Relaxed structures: Fm-3m Mg2Si(110) on F-43m ZnTe(110)

1 cell of Mg2Si(110) on 1 of ZnTe(110), with [1-10] along [1-10]; the film is strained by −3.7% and −3.7% in the plane and +1.8% along its normal. The learned potential PET-MAD placed the film on the substrate, for up to three pairs of terminations. DFT then relaxed up to 6 Å on each side of the interface, with the rest of the substrate held and the rest of the film rigid, and the same atoms of each slab alone.

The strained slab of Fm-3m Mg2Si(110) alone (20 Mg and 10 Si atoms), relaxed in r2SCAN+rVV10:
30
Lattice="4.303 0 0 0 6.0853 0 0 0 33.6" pbc="T T F"
Si 0.008 1.306 6.511
Mg 2.16 2.749 6.626
Mg 2.16 5.947 6.625
Mg 0.008 2.783 8.819
Si 2.159 4.348 8.793
Mg 0.008 5.913 8.819
Si 0.007 1.305 11.12
Mg 2.159 2.838 11.104
Mg 2.158 5.858 11.104
Mg 0.006 2.808 13.375
Si 2.157 4.348 13.375
Mg 0.005 5.887 13.375
Si 0.006 1.305 15.651
Mg 2.157 2.844 15.651
Mg 2.158 5.851 15.651
Mg 0.006 2.808 17.927
Si 2.157 4.348 17.927
Mg 0.005 5.887 17.927
Si 0.006 1.305 20.203
Mg 2.157 2.844 20.203
Mg 2.158 5.851 20.203
Mg 0.006 2.808 22.479
Si 2.157 4.348 22.479
Mg 0.005 5.887 22.479
Si 0.008 1.306 24.774
Mg 2.159 2.87 24.772
Mg 2.159 5.827 24.77
Mg 0.006 2.899 26.947
Mg 0.006 5.792 26.942
Si 2.156 4.348 27.069
